Relaxed structures: Pm-3m HfRu(100) on P63mc ZnO(10-10)

5 cells of HfRu(100) on 3 of ZnO(10-10), with [010] along [1-210]; the film is strained by +0.4% and −3.0% in the plane and +0.8% along its normal. The learned potential PET-MAD placed the film on the substrate, for up to three pairs of terminations. DFT then relaxed up to 6 Å on each side of the interface, with the rest of the substrate held and the rest of the film rigid, and the same atoms of each slab alone.

The interface (20 Hf, 48 O, 20 Ru and 48 Zn atoms), relaxed in r2SCAN+rVV10:
136
Lattice="3.232 0 0 0 15.6056 0 0 0 48" pbc="T T F"
O 1.613 3.217 7.004
O 1.613 8.418 7.004
O 1.613 13.62 7.004
Zn 1.609 5.027 7.328
Zn 1.609 10.229 7.328
Zn 1.609 15.431 7.328
Zn 3.229 2.608 7.806
Zn 3.229 7.809 7.806
Zn 3.229 13.011 7.806
O 3.225 0.644 7.933
O 3.225 5.846 7.933
O 3.225 11.047 7.933
O 3.231 3.235 9.763
Zn 3.231 5.194 9.836
O 3.231 8.436 9.763
Zn 3.231 10.396 9.836
O 3.231 13.638 9.763
Zn 3.231 15.598 9.836
O 1.615 0.644 10.712
Zn 1.615 2.624 10.68
O 1.615 5.846 10.712
Zn 1.615 7.826 10.68
O 1.615 11.048 10.712
Zn 1.615 13.028 10.68
Zn 1.616 0.002 12.566
O 1.616 3.228 12.566
Zn 1.616 5.204 12.566
O 1.616 8.43 12.566
Zn 1.616 10.406 12.566
O 1.616 13.632 12.566
O 0 0.627 13.499
Zn 0 2.603 13.499
O 0 5.829 13.499
Zn 0 7.805 13.499
O 0 11.031 13.499
Zn 0 13.007 13.499
Zn 0 0.002 15.365
O 0 3.228 15.365
Zn 0 5.204 15.365
O 0 8.43 15.365
Zn 0 10.406 15.365
O 0 13.632 15.365
O 1.616 0.627 16.298
Zn 1.616 2.603 16.298
O 1.616 5.829 16.298
Zn 1.616 7.805 16.298
O 1.616 11.031 16.298
Zn 1.616 13.007 16.298
Zn 1.616 0.002 18.164
O 1.616 3.228 18.164
Zn 1.616 5.204 18.164
O 1.616 8.43 18.164
Zn 1.616 10.406 18.164
O 1.616 13.632 18.164
O 0 0.627 19.097
Zn 0 2.603 19.097
O 0 5.829 19.097
Zn 0 7.805 19.097
O 0 11.031 19.097
Zn 0 13.007 19.097
Zn 0 0.002 20.963
O 0 3.228 20.963
Zn 0 5.204 20.963
O 0 8.43 20.963
Zn 0 10.406 20.963
O 0 13.632 20.963
O 1.616 0.627 21.896
Zn 1.616 2.603 21.896
O 1.616 5.829 21.896
Zn 1.616 7.805 21.896
O 1.616 11.031 21.896
Zn 1.616 13.007 21.896
O 1.593 3.27 23.697
O 1.656 8.453 23.75
Zn 1.552 0.01 23.763
Zn 1.617 5.245 23.789
Zn 1.622 10.408 23.756
O 1.595 13.646 23.759
Zn 3.211 2.64 24.529
Zn 0.038 7.759 24.648
Zn 3.211 13.045 24.694
O 3.162 0.659 24.754
O 0 5.804 24.756
O 0.004 11.056 24.787
O 3.192 3.288 26.353
O 0.162 8.388 26.483
Zn 0.061 10.274 26.516
O 3.22 13.745 26.514
Zn 3.047 0.061 26.605
Zn 3.21 5.346 26.758
Zn 1.577 2.551 27.076
Zn 1.785 7.537 27.538
Zn 1.635 13.258 27.614
O 1.374 0.655 27.777
O 0.021 10.541 28.492
O 1.66 3.6 28.668
Hf 1.648 9.846 29.526
Hf 0.68 0.436 29.799
Hf 0.04 3.707 29.843
Hf 0.222 6.88 29.898
Hf 0.108 12.702 29.896
Ru 1.977 14.486 31.434
Ru 1.996 1.955 31.497
Ru 1.884 5.227 31.556
Ru 1.922 8.265 31.577
Ru 1.859 11.409 31.601
Hf 0.344 0.461 33.128
Hf 0.308 3.585 33.127
Hf 0.29 9.829 33.137
Hf 0.281 6.713 33.197
Hf 0.292 12.958 33.181
Ru 1.927 2.021 34.755
Ru 1.905 5.133 34.775
Ru 1.908 8.272 34.79
Ru 1.909 11.389 34.785
Ru 1.924 14.514 34.753
Hf 0.298 0.462 36.425
Hf 0.298 3.583 36.425
Hf 0.298 6.704 36.425
Hf 0.298 9.825 36.425
Hf 0.298 12.947 36.425
Ru 1.914 2.02 37.973
Ru 1.914 5.141 37.973
Ru 1.914 8.262 37.973
Ru 1.914 11.383 37.973
Ru 1.914 14.504 37.973
Hf 0.299 0.458 39.695
Hf 0.299 3.579 39.695
Hf 0.299 6.7 39.695
Hf 0.299 9.821 39.695
Hf 0.299 12.943 39.695
Ru 1.913 2.018 41.028
Ru 1.913 5.139 41.028
Ru 1.913 8.26 41.028
Ru 1.913 11.382 41.028
Ru 1.913 14.503 41.028

The strained slab of Pm-3m HfRu(100) alone (20 Hf and 20 Ru atoms), relaxed in r2SCAN+rVV10:
40
Lattice="3.232 0 0 0 15.6056 0 0 0 25.6" pbc="T T F"
Hf 0.252 6.717 7.337
Hf 0.254 9.816 7.333
Hf 0.247 12.926 7.347
Hf 0.253 0.458 7.36
Hf 0.26 3.598 7.351
Ru 1.869 8.263 8.848
Ru 1.864 11.386 8.849
Ru 1.871 2.021 8.855
Ru 1.875 5.141 8.851
Ru 1.868 14.506 8.855
Hf 0.253 0.46 10.568
Hf 0.257 3.582 10.565
Hf 0.254 6.703 10.565
Hf 0.252 9.823 10.564
Hf 0.251 12.944 10.565
Ru 1.87 2.021 12.144
Ru 1.871 5.143 12.143
Ru 1.869 8.263 12.143
Ru 1.868 11.383 12.143
Ru 1.869 14.505 12.144
Hf 0.253 0.461 13.81
Hf 0.253 3.582 13.81
Hf 0.253 6.703 13.81
Hf 0.253 9.824 13.81
Hf 0.253 12.945 13.81
Ru 1.87 2.018 15.358
Ru 1.87 5.139 15.358
Ru 1.87 8.261 15.358
Ru 1.87 11.382 15.358
Ru 1.87 14.503 15.358
Hf 0.254 0.457 17.081
Hf 0.254 3.578 17.081
Hf 0.254 6.699 17.081
Hf 0.254 9.82 17.081
Hf 0.254 12.941 17.081
Ru 1.869 2.017 18.413
Ru 1.869 5.138 18.413
Ru 1.869 8.259 18.413
Ru 1.869 11.38 18.413
Ru 1.869 14.501 18.413

The interface (20 Hf, 48 O, 20 Ru and 48 Zn atoms), relaxed in r2SCAN+rVV10:
136
Lattice="3.232 0 0 0 15.6056 0 0 0 48" pbc="T T F"
O 1.613 3.217 7.176
O 1.613 8.418 7.176
O 1.613 13.62 7.176
Zn 1.609 5.027 7.5
Zn 1.609 10.229 7.5
Zn 1.609 15.431 7.5
Zn 3.229 2.608 7.978
Zn 3.229 7.809 7.978
Zn 3.229 13.011 7.978
O 3.225 0.644 8.105
O 3.225 5.846 8.105
O 3.225 11.047 8.105
O 3.231 3.235 9.934
O 3.231 8.436 9.934
O 3.231 13.638 9.934
Zn 3.231 5.194 10.007
Zn 3.231 10.396 10.007
Zn 3.231 15.598 10.007
O 1.615 0.644 10.884
Zn 1.615 2.624 10.852
O 1.615 5.846 10.884
Zn 1.615 7.826 10.852
O 1.615 11.048 10.884
Zn 1.615 13.028 10.852
Zn 1.616 0.002 12.738
O 1.616 3.228 12.738
Zn 1.616 5.204 12.738
O 1.616 8.43 12.738
Zn 1.616 10.406 12.738
O 1.616 13.632 12.738
O 0 0.627 13.671
Zn 0 2.603 13.671
O 0 5.829 13.671
Zn 0 7.805 13.671
O 0 11.031 13.671
Zn 0 13.007 13.671
Zn 0 0.002 15.537
O 0 3.228 15.537
Zn 0 5.204 15.537
O 0 8.43 15.537
Zn 0 10.406 15.537
O 0 13.632 15.537
O 1.616 0.627 16.47
Zn 1.616 2.603 16.47
O 1.616 5.829 16.47
Zn 1.616 7.805 16.47
O 1.616 11.031 16.47
Zn 1.616 13.007 16.47
Zn 1.616 0.002 18.336
O 1.616 3.228 18.336
Zn 1.616 5.204 18.336
O 1.616 8.43 18.336
Zn 1.616 10.406 18.336
O 1.616 13.632 18.336
O 0 0.627 19.269
Zn 0 2.603 19.269
O 0 5.829 19.269
Zn 0 7.805 19.269
O 0 11.031 19.269
Zn 0 13.007 19.269
Zn 0 0.002 21.135
O 0 3.228 21.135
Zn 0 5.204 21.135
O 0 8.43 21.135
Zn 0 10.406 21.135
O 0 13.632 21.135
O 1.616 0.627 22.068
Zn 1.616 2.603 22.068
O 1.616 5.829 22.068
Zn 1.616 7.805 22.068
O 1.616 11.031 22.068
Zn 1.616 13.007 22.068
O 1.725 3.254 23.924
Zn 1.596 5.231 23.941
O 1.563 8.409 23.93
O 1.666 13.614 23.936
Zn 1.653 15.576 23.884
Zn 1.536 10.38 23.955
O 0.032 0.688 24.732
Zn 0.112 2.659 24.847
O 3.21 5.797 24.899
Zn 3.181 7.782 24.878
O 3.145 10.998 24.929
Zn 0.05 12.947 24.857
Zn 0.121 0 26.505
O 3.13 8.482 26.691
O 0.254 13.651 26.666
O 0.408 3.17 26.754
Zn 3.163 5.126 26.777
Zn 2.951 10.469 26.84
O 1.711 0.48 27.484
O 1.536 5.891 27.554
Zn 2.15 2.401 27.718
Zn 1.54 7.885 27.657
Zn 1.938 13.603 27.821
O 1.317 10.874 27.899
Ru 1.145 0.051 29.502
Ru 1.105 6.094 29.579
Ru 1.081 9.537 29.618
Ru 1.051 12.193 29.62
Ru 0.849 3.152 29.677
Hf 2.654 7.771 30.896
Hf 2.646 13.985 30.887
Hf 2.591 1.519 31.015
Hf 2.577 4.663 31.101
Hf 2.637 10.867 31.194
Ru 0.981 3.068 32.745
Ru 0.989 6.21 32.723
Ru 1.012 9.288 32.744
Ru 1.009 12.463 32.737
Ru 0.991 15.546 32.681
Hf 2.608 1.501 34.277
Hf 2.606 4.637 34.304
Hf 2.617 7.748 34.265
Hf 2.62 10.877 34.333
Hf 2.618 14.006 34.255
Ru 0.997 3.071 35.936
Ru 0.997 6.192 35.936
Ru 0.997 9.313 35.936
Ru 0.997 12.434 35.936
Ru 0.997 15.555 35.936
Hf 2.616 1.51 37.552
Hf 2.616 4.631 37.552
Hf 2.616 7.752 37.552
Hf 2.616 10.873 37.552
Hf 2.616 13.994 37.552
Ru 0.998 3.069 39.245
Ru 0.998 6.19 39.245
Ru 0.998 9.311 39.245
Ru 0.998 12.432 39.245
Ru 0.998 15.553 39.245
Hf 2.616 1.514 40.823
Hf 2.616 4.635 40.823
Hf 2.616 7.756 40.823
Hf 2.616 10.877 40.823
Hf 2.616 13.998 40.823

The strained slab of Pm-3m HfRu(100) alone (20 Hf and 20 Ru atoms), relaxed in r2SCAN+rVV10:
40
Lattice="3.232 0 0 0 15.6056 0 0 0 25.6" pbc="T T F"
Ru 1.006 3.075 7.231
Ru 1.006 6.194 7.231
Ru 1.006 9.317 7.231
Ru 1.006 12.437 7.232
Ru 1.006 15.558 7.231
Hf 2.622 1.514 8.575
Hf 2.622 4.635 8.578
Hf 2.622 7.756 8.576
Hf 2.622 10.877 8.577
Hf 2.622 13.998 8.577
Ru 1.006 3.074 10.29
Ru 1.006 6.196 10.29
Ru 1.006 9.317 10.29
Ru 1.006 12.438 10.29
Ru 1.006 15.559 10.289
Hf 2.622 1.514 11.835
Hf 2.622 4.636 11.837
Hf 2.622 7.757 11.836
Hf 2.622 10.878 11.836
Hf 2.622 13.999 11.836
Ru 1.005 3.075 13.488
Ru 1.005 6.196 13.488
Ru 1.005 9.317 13.488
Ru 1.005 12.438 13.488
Ru 1.005 15.559 13.488
Hf 2.624 1.514 15.103
Hf 2.624 4.635 15.103
Hf 2.624 7.756 15.103
Hf 2.624 10.877 15.103
Hf 2.624 13.998 15.103
Ru 1.006 3.073 16.797
Ru 1.006 6.194 16.797
Ru 1.006 9.315 16.797
Ru 1.006 12.436 16.797
Ru 1.006 15.557 16.797
Hf 2.624 1.518 18.374
Hf 2.624 4.639 18.374
Hf 2.624 7.76 18.374
Hf 2.624 10.881 18.374
Hf 2.624 14.002 18.374
